Relaxed structures: amorphous Ga32In24Sn24Zn20 oxide

A learned potential made each cell by melting and quenching, and DFT then relaxed it at 0 K.

A cell of the glass, with its volume free (Ga13In9O61Sn10Zn8), relaxed in r2SCAN+rVV10:
101
Lattice="10.7786 0 0 0 10.7786 0 0 0 10.7786" pbc="T T T"
Sn 6.724 1.049 0.052
Zn 4.799 8.971 0.124
O 0.193 0.661 0.246
O 1.038 3.667 0.362
O 2.979 1.856 0.535
O 9.417 5.659 0.572
O 2.206 6.33 0.701
O 2.97 9.24 0.667
Sn 7.715 4.321 0.788
O 6.247 2.832 0.929
Ga 6.951 7.486 1.292
O 5.139 0.544 1.506
In 10.382 2.613 1.649
O 7.81 0.279 1.718
Sn 4.41 2.336 1.829
Zn 2.011 4.712 1.776
O 6.602 5.713 1.944
O 5.767 8.7 1.912
In 9.766 9.968 1.894
Sn 2.288 7.953 2.001
O 0.328 8.192 2.033
O 3.875 4.227 2.202
Zn 10.188 6.379 2.218
O 8.399 8 2.32
O 8.577 3.558 2.461
Ga 6.305 10.308 2.539
Ga 4.942 5.639 2.742
O 3.933 7.141 2.76
O 10.367 1.013 2.941
O 0.451 4.519 2.859
O 3.475 1.905 3.562
O 2.383 9.336 3.588
O 9.816 6.535 4.141
O 1.609 6.82 4.129
Ga 8.613 7.898 4.114
O 9.607 9.543 4.144
O 5.652 10.543 4.271
In 3.465 0.042 4.4
O 6.014 2.751 4.353
In 7.961 3.597 4.377
O 4.695 5.432 4.627
Ga 9.92 0.598 4.681
Zn 3.39 7.062 4.68
Sn 0.481 5.178 4.807
In 0.752 8.7 4.816
In 4.058 3.405 4.958
O 1.964 3.793 5.302
O 7.512 5.408 5.303
O 0.732 0.081 5.469
Zn 6.495 1.295 5.499
O 8.524 1.508 5.501
O 7.481 8.186 5.55
O 9.722 4.071 5.578
Zn 5.949 9.389 5.829
O 4.514 8.015 5.871
In 5.974 6.444 6.096
O 3.302 0.693 6.377
O 10.39 7.94 6.499
O 1.325 5.865 6.669
O 2.124 8.853 6.668
Ga 8.466 4.898 6.89
O 5.979 0.2 7.012
O 3.953 3.471 7.096
Ga 2.206 4.257 7.104
Ga 8.664 8.048 7.071
O 7.098 3.377 7.203
Sn 1.547 0.088 7.316
In 8.781 2.143 7.654
Ga 3.991 8.371 7.733
O 8.009 6.493 7.779
O 10.55 1.048 7.935
O 5.308 5.681 7.884
Sn 1.059 7.524 7.87
Ga 4.383 0.756 8.016
O 5.894 8.178 7.963
O 8.69 9.579 8.02
O 9.468 4.053 8.203
Sn 5.489 3.792 8.533
Zn 6.86 9.832 8.484
O 2.9 7.096 8.609
O 1.361 3.908 8.671
O 3.713 9.926 8.7
O 2.474 1.353 8.783
O 0.865 9.57 8.855
O 5.357 1.884 9.188
O 10.76 6.555 9.249
Ga 6.402 6.651 9.154
O 8.184 1.035 9.399
Sn 9.88 10.606 9.437
O 3.829 4.284 9.838
Sn 10.491 4.563 9.809
O 6.791 4.776 9.821
Ga 2.432 2.986 9.912
Ga 3.462 6.112 10.12
O 6.1 10.117 10.147
Zn 9.435 7.435 10.334
O 7.528 7.454 10.358
In 2.162 0.023 10.471
O 4.988 7.035 10.476
O 9.201 3.149 10.727
O 9.423 9.262 10.777

A cell of the glass, with its volume free (Ga12In10O59Sn9Zn8), relaxed in r2SCAN+rVV10:
98
Lattice="10.7904 0 0 0 10.7904 0 0 0 10.7904" pbc="T T T"
O 10.207 8.253 0.013
Sn 9.749 1.33 0.278
Ga 6.521 0.712 0.546
O 5.881 2.45 0.481
O 2.21 5.457 0.541
In 8.605 6.849 0.588
In 7.504 3.775 0.676
Zn 0.988 7.029 0.762
O 4.542 7.06 0.844
Ga 5.608 8.604 0.752
O 3.24 2.949 0.953
O 8.156 0.609 1.366
O 10.327 5.794 1.499
O 2.612 10.38 1.515
O 5.425 10.354 1.461
O 9.383 2.964 1.632
In 1.89 1.511 1.708
Zn 10.255 9.382 1.719
O 7.4 5.54 1.794
O 10.687 0.458 1.889
Ga 2.719 4.483 2.086
Ga 10.592 4.153 2.339
Zn 5.502 6.084 2.312
O 0.946 8.236 2.383
O 6.024 8.026 2.538
O 8.941 8.057 2.485
O 1.347 3.244 2.703
O 7.074 3.047 2.86
O 4.433 4.544 2.921
In 8.548 1.551 3.23
Zn 2.306 9.285 3.153
O 4.171 1.428 3.314
O 1.811 5.745 3.258
Ga 5.179 10.649 3.269
Ga 5.254 2.89 3.375
In 10.616 6.857 3.522
Zn 7.88 4.67 3.655
Sn 7.465 7.754 3.837
O 6.92 0.301 3.991
O 9.844 4.715 4.011
O 3.972 9.553 4.177
O 6.676 5.971 4.362
O 1.504 10.465 4.565
O 9.915 1.999 4.786
Ga 2.263 6.021 4.993
O 9.045 7.262 4.986
O 5.704 3.238 5.13
O 6.468 8.73 5.218
Zn 5.21 5.1 5.276
O 3.95 6.577 5.382
O 0.848 7.137 5.431
Sn 3.142 10.669 5.713
In 10.728 0.339 5.769
In 10.709 3.766 5.789
O 1.966 4.405 5.946
O 9.086 9.96 5.944
Sn 7.14 10.508 5.927
O 4.915 0.568 6.309
In 5.015 7.948 6.501
Sn 9.977 7.35 6.708
O 1.727 0.913 6.86
O 7.464 1.446 6.856
Ga 6.065 2.789 6.871
O 10.079 5.371 7.148
O 3.432 9.196 7.138
O 4.852 4.526 7.19
O 7.335 4.086 7.523
Ga 3.033 4.523 7.456
O 0.395 8.661 7.619
O 6.375 9.481 7.569
O 10.624 2.674 7.712
Zn 2.123 7.994 7.955
O 5.983 6.962 8.127
O 2.886 6.222 8.238
O 8.877 8.014 8.316
In 4.997 0.058 8.456
O 5.353 2.192 8.494
In 9.158 4.088 8.544
Ga 6.211 5.174 8.519
Zn 7.988 1.094 8.655
Sn 1.388 1.629 8.736
O 2.635 3.278 8.75
Ga 7.129 8.312 8.798
Ga 10.293 9.233 9.202
O 9.476 0.098 9.438
O 1.148 10.391 9.421
O 3.339 0.905 9.643
O 6.708 0.071 9.677
O 8.548 2.57 9.921
O 4.946 4.802 9.923
O 7.961 5.291 9.881
O 4.567 9.179 9.906
Sn 4.251 2.833 10.051
Sn 3.532 6.319 10.146
O 2.162 7.911 10.098
Sn 2.765 9.826 10.438
O 0.747 2.105 10.586
O 7.16 8.179 10.615

A cell of the glass, with its volume free (Ga13In9O61Sn10Zn8), relaxed in r2SCAN+rVV10:
101
Lattice="10.765 0 0 0 10.765 0 0 0 10.765" pbc="T T T"
O 6.834 3.961 0.132
O 10.557 8.673 0.123
O 3.674 5.72 0.29
Ga -0.001 6.764 0.432
Ga 5.449 2.626 0.719
O 0.996 0.944 0.785
Zn 9.532 1.268 0.801
O 10.131 3.149 0.902
Sn 5.574 5.67 0.859
Zn 4.988 9.992 0.904
Sn 1.455 9.4 1.115
In 8.637 4.804 1.197
O 2.077 4.139 1.271
Zn 8.224 9.144 1.333
O 5.81 0.998 1.381
O 1.612 7.389 1.471
O 7.183 6.429 1.733
O 3.269 9.86 1.828
Sn 1.223 2.57 2.028
O 10.125 6.006 2.007
O 5.187 4.001 2.087
O 8.833 0.034 2.225
Sn 2.737 5.908 2.195
O 6.366 9.218 2.198
O 4.613 6.702 2.496
O 8.025 3.68 2.825
O 0.742 10.065 2.938
In 6.794 0.415 3.089
O 2.713 1.78 3.19
O 10.741 2.061 3.449
Sn 6.334 7.485 3.36
Ga 6.326 4.051 3.602
Zn 9.504 6.536 3.735
Sn 2.66 10.483 3.678
Ga 10.009 0.258 3.766
O 2.069 5.003 3.814
O 8.242 8.005 3.883
Ga 9.321 3.172 4.047
O 6.168 2.21 4.105
O 4.49 0.179 4.261
O 6.829 5.72 4.396
O 8.667 1.468 4.491
O 2.565 8.62 4.52
O 10.021 4.737 4.726
In 4.128 2.277 4.754
O 0.06 7.23 4.977
O 5.601 8.311 5.015
O 6.967 10.475 5.136
O 4.942 4.215 5.196
Ga 1.02 5.653 5.212
O 9.914 9.885 5.282
O 1.641 0.119 5.474
Sn 0.895 8.914 5.626
Zn 3.94 7.688 5.822
In 8.144 8.843 5.788
Ga 5.197 10.117 5.766
Sn 7.233 1.631 5.894
O 7.78 3.573 5.901
O 2.536 6.438 6.164
Sn 6.456 5.146 6.358
O 3.055 2.826 6.495
Zn 3.449 4.756 6.466
O 5.368 1.227 6.585
O 10.306 2.373 6.761
In 1.449 1.603 6.906
In 9.521 4.388 6.887
O 0.631 5.101 7.032
O 5.145 6.463 7.024
O 4.061 9.369 6.958
O 8.097 5.978 7.271
O 8.033 0.76 7.5
O 0.616 8.383 7.559
O 7.539 8.869 7.749
O 5.991 3.875 7.949
In 1.618 6.563 8.159
Ga 9.539 1.521 8.301
In 4.527 2.27 8.261
O 3.043 0.8 8.423
O 0.361 0.535 8.515
O 3.31 4.996 8.503
Ga 3.62 9.621 8.748
O 9.012 3.35 8.843
Ga 4.495 6.448 8.76
O 3.223 7.758 8.938
In 7.843 7.18 9.066
Zn 0.233 9.434 9.104
Ga 7.198 3.266 9.201
Sn 7.154 10.473 9.16
O 6.308 1.636 9.445
O 1.453 2.935 9.458
O 5.214 9.902 9.723
Ga 1.733 1.092 9.786
O 5.993 6.468 9.813
O 8.849 0.669 9.911
Zn 10.616 4.027 9.896
O 1.011 5.659 9.999
O 2.097 9.898 10.014
Ga 2.695 4.257 10.169
O 9.175 6.022 10.23
O 4.054 2.885 10.302
O 7.772 8.903 10.312

A cell of the glass, with its volume free (Ga12In10O59Sn9Zn8), relaxed in r2SCAN+rVV10:
98
Lattice="10.7454 0 0 0 10.7454 0 0 0 10.7454" pbc="T T T"
O 4.211 4.316 0.115
O 3.79 8.215 0.081
O 9.738 0.108 0.226
In 9.337 4.558 0.238
O 5.773 6.411 0.252
O 3.962 1.274 0.52
O 7.687 8.339 0.481
Ga 3.073 2.87 0.565
O 7.007 0.635 0.843
O 7.327 3.905 0.839
Sn 3.742 6.235 0.772
In 2.446 10.153 1.026
In 0.285 7.578 1.167
O 1.439 1.291 1.333
Zn 8.359 10.055 1.29
O 10.362 3.174 1.442
O 9.471 6.22 1.643
O 2.042 6.644 1.844
Zn 7.534 7.033 1.96
O 0.645 9.403 1.953
In 5.405 0.81 2.058
O 2.487 3.698 2.106
O 4.095 9.993 2.23
Ga 6.845 3.81 2.59
O 5.313 2.798 2.731
O 4.442 5.811 2.732
Sn 0.975 2.603 2.885
O 8.858 9.709 3.148
O 7.143 5.476 3.3
O 6.523 8.141 3.262
Zn 10.03 5.924 3.499
Ga 10.65 10.114 3.644
Ga 2.374 6.8 3.723
O 10.436 1.373 3.844
O 7.783 2.751 3.834
In 3.863 3.902 3.775
O 6.255 0.241 3.97
Ga 5.252 7.008 3.952
Zn 3.656 9.781 4.01
O 10.69 4.159 4.062
O 0.639 7.245 4.124
Ga 7.396 9.458 4.25
O 1.649 9.935 4.246
O 3.7 7.875 4.367
O 2.203 2.711 4.573
O 2.727 5.339 4.836
O 8.951 6.92 4.802
Sn 9.432 2.848 5.007
Sn 6.511 1.826 5.147
Ga 7.591 5.742 5.116
O 5.202 3.376 5.392
O 9.997 9.552 5.607
O 5.963 6.457 5.651
Sn 1.432 4.16 5.824
O 3.769 10.409 5.81
O 8.545 1.325 5.971
Sn 10.607 7.58 5.993
Ga 1.995 9.998 6.036
O 8.256 4.318 6.073
O 6.957 9.311 6.066
O 1.143 0.799 6.508
O 0.461 5.733 6.642
O 10.582 3.124 6.673
Sn 10.009 0.416 6.978
O 6.045 1.351 6.953
O 1.384 8.536 7.075
In 5.177 10.174 7.222
Ga 5.461 6.771 7.429
O 9.2 7.201 7.443
Ga 8.029 8.635 7.372
In 4.747 3.087 7.463
O 2.498 3.832 7.538
In 9.467 4.909 7.731
O 4.273 8.134 7.741
Zn 1.919 1.676 8.112
O 3.756 1.383 8.213
O 5.283 5.094 8.174
O 9.095 9.9 8.256
O 6.815 7.689 8.462
O 0.229 0.872 8.832
In 2.525 8.052 8.871
Ga 1.717 4.632 9.079
O 5.82 10.231 9.179
O 6.09 2.773 9.322
O 10.706 5.053 9.395
O 8.029 5.36 9.418
Zn 5 1.115 9.68
O 2.54 6.141 9.74
Zn 8.536 7.251 9.686
Ga 10.506 9.791 9.652
O 9.179 2.764 9.756
O 1.662 9.649 9.888
O 1.718 2.959 9.991
Sn 6.129 4.662 10.011
O 10.3 7.965 10.025
Zn 7.599 1.915 10.347
In 5.811 8.498 10.258
Sn 10.734 1.838 10.657

A cell of the glass, with its volume free (Ga13In9O59Sn9Zn8), relaxed in r2SCAN+rVV10:
98
Lattice="10.6322 0 0 0 10.6322 0 0 0 10.6322" pbc="T T T"
In 7.634 1.432 0.016
O 9.513 8.654 0.177
Ga 0.087 10.058 0.269
O 9.162 5.751 0.416
In 9.858 3.825 0.517
Zn 10.59 7.02 0.643
O 6.692 7.771 0.593
O 3.933 8.298 0.684
O 6.418 4.966 0.976
O 3.777 3.726 1.104
Ga 4.563 1.849 1.246
O 5.092 10.586 1.238
Ga 8.055 8.935 1.272
In 2.969 10.116 1.382
O 8.538 2.65 1.532
O 0.954 3.057 1.494
O 7.88 0.028 1.935
O 0.325 10.254 2.15
Ga 6.538 6.569 2.164
Ga 7.224 3.703 2.353
O 5.962 2.234 2.533
O 3.196 1.293 2.595
O 0.063 7.214 2.63
Zn 3.979 4.943 2.722
Zn 6.077 0.293 2.949
O 4.848 6.681 2.897
O 7.912 7.895 2.854
O 7.806 5.361 3.027
O 2.727 8.922 3.027
In 9.243 0.909 3.22
Ga 0.894 8.769 3.193
Sn 1.796 2.517 3.314
Ga 9.23 6.428 3.611
O 2.354 4.408 3.653
O 5.71 9.228 3.74
O 5.456 4.292 3.883
Ga 4.142 8.065 4.023
O 0.09 1.969 4.141
O 8.046 2.563 4.061
O 10.287 5.059 4.406
Ga 6.279 2.775 4.602
Sn 7.279 8.677 4.812
O 8.855 10.046 4.815
O 2.849 6.895 4.899
O 5.56 1.153 5.021
Zn 9.545 3.369 5.02
O 0.889 9.025 4.982
Sn 1.479 5.482 5.132
Zn 3.585 0.353 5.172
O 2.645 2.003 5.166
O 8.589 7.221 5.204
Ga 5.589 5.333 5.416
O 5.786 7.15 5.599
O 3.796 9.169 5.653
O 6.917 4.097 5.977
Ga 2.241 8.166 6.292
O 4.184 4.494 6.362
Sn 10.326 9.678 6.376
O 0.804 6.784 6.566
O 6.602 9.666 6.647
O 1.5 4.243 6.737
Ga 5.86 0.769 6.819
O 9.508 3.104 6.923
Sn 2.976 2.87 6.974
Zn 8.384 6.833 7.019
O 4.071 1.112 7.293
Zn 5.172 8.249 7.273
O 1.521 9.582 7.379
O 9.451 0.38 7.564
O 9.47 8.374 7.583
O 3.284 7.324 7.724
O 6.954 1.725 7.849
Sn 7.707 3.598 7.753
Zn 4.015 5.522 7.925
O 1.599 1.74 8.128
O 8.894 5.42 8.178
In 0.4 5.528 8.195
O 6.943 7.584 8.316
In 7.961 9.531 8.339
Sn 10.259 2.002 8.443
In 2.801 0.046 8.676
O 6.369 4.74 8.759
O 3.511 3.652 8.866
O 4.462 9.301 8.952
O 0.471 3.761 9.431
O 8.621 2.917 9.469
Sn 2.981 7.618 9.737
O 4.301 6.052 9.794
In 7.538 6.234 9.807
O 1.268 6.559 9.891
O 7.129 10.111 10.095
O 10.062 0.973 10.233
Sn 5.081 4.228 10.22
O 1.737 9.425 10.286
In 2.166 2.987 10.399
O 3.094 1.141 10.549
O 5.755 2.351 10.474
Ga 5.452 9.214 10.586

A cell of the glass, with its volume free (Ga12In10O60Sn10Zn7), relaxed in r2SCAN+rVV10:
99
Lattice="10.6888 0 0 0 10.6888 0 0 0 10.6888" pbc="T T T"
O 4.773 2.593 0.174
O 8.203 9.18 0.175
O 9.736 4.149 0.301
O 3.7 4.942 0.398
Zn 6.432 8.493 0.377
O 3.478 7.704 0.76
O 2.406 10.364 0.841
Ga 0.654 0.313 0.947
O 1.692 2.628 0.87
O 6.742 4.561 1.195
O 8.936 6.582 1.275
O 0.094 9.198 1.285
Zn 9.295 2.438 1.393
In 5.146 6.111 1.436
Ga 3.201 3.504 1.459
O 1.218 6.467 1.515
O 5.552 0.763 1.711
Ga 6.112 2.838 1.673
Zn 3.769 0.268 2.03
Sn 10.414 5.343 2.128
In 1.987 8.46 2.089
O 6.167 7.779 2.233
O 7.68 2.066 2.262
O 0.071 0.837 2.675
O 4.581 3.24 2.707
O 9.959 3.632 2.921
O 2.081 4.245 2.893
In 8.102 7.482 3.049
O 8.321 9.536 3.117
In 6.964 0.312 3.202
O 3.663 9.412 3.203
O 4.141 6.248 3.341
In 0.987 2.538 3.387
O 2.814 1.251 3.615
O 9.912 6.55 3.684
O 1.031 9.017 4.005
Ga 2.987 5.152 4.22
In 9.951 10.203 4.173
In 5.01 7.918 4.29
O 5.99 1.702 4.42
Ga 4.233 2.266 4.387
O 7.022 7.187 4.801
Sn 2.568 10.198 4.835
O 8.801 1.071 5.059
O 3.78 3.798 5.33
In 0.307 7.271 5.308
O 6.075 9.656 5.346
Ga 7.338 2.488 5.424
O 0.928 2.701 5.431
O 1.767 5.736 5.446
O 3.237 8.431 5.409
O 6.636 4.36 5.704
O 9.416 8.731 5.743
O 3.722 0.814 6.021
O 8.834 3.377 6.115
O 0.755 0.035 6.174
Sn 7.523 8.441 6.318
Ga 4.974 4.725 6.395
O 4.621 6.519 6.386
Sn 10.158 1.824 6.467
Zn 0.877 4.368 6.486
O 10.032 5.834 6.684
Sn 8.164 5.147 6.842
O 6.503 1.832 6.995
Sn 5.405 0.024 7.063
Ga 3.283 7.672 7.088
O 1.294 7.85 7.141
O 7.22 6.796 7.492
Ga 0.651 9.514 7.715
Zn 2.707 1.106 7.779
O 4.162 9.261 7.756
O 7.045 9.72 7.816
O 0.102 3.195 7.884
O 9.025 1.28 8.002
O 5.023 4.415 8.221
Ga 7.578 2.402 8.405
Zn 0.232 6.452 8.359
Zn 5.45 6.438 8.56
O 4.643 1.179 8.672
O 7.836 4.216 8.687
O 9.869 9.188 8.73
O 2.484 2.728 8.797
O 1.82 10.436 8.778
O 3.544 7.011 8.871
Ga 4.234 3.077 9.146
In 8.396 10.5 9.3
O 1.221 5.063 9.411
O 9.256 6.561 9.414
Sn 0.699 3.118 9.8
O 1.11 7.778 9.814
In 3.265 9.209 9.754
O 7.189 1.453 9.96
O 6.357 6.613 10.289
Ga 5.481 0.829 10.421
Sn 2.37 6.312 10.432
O 5.188 9.727 10.361
Sn 8.03 5.344 10.46
Sn 9.894 8.107 10.549
O 10.279 1.418 10.575
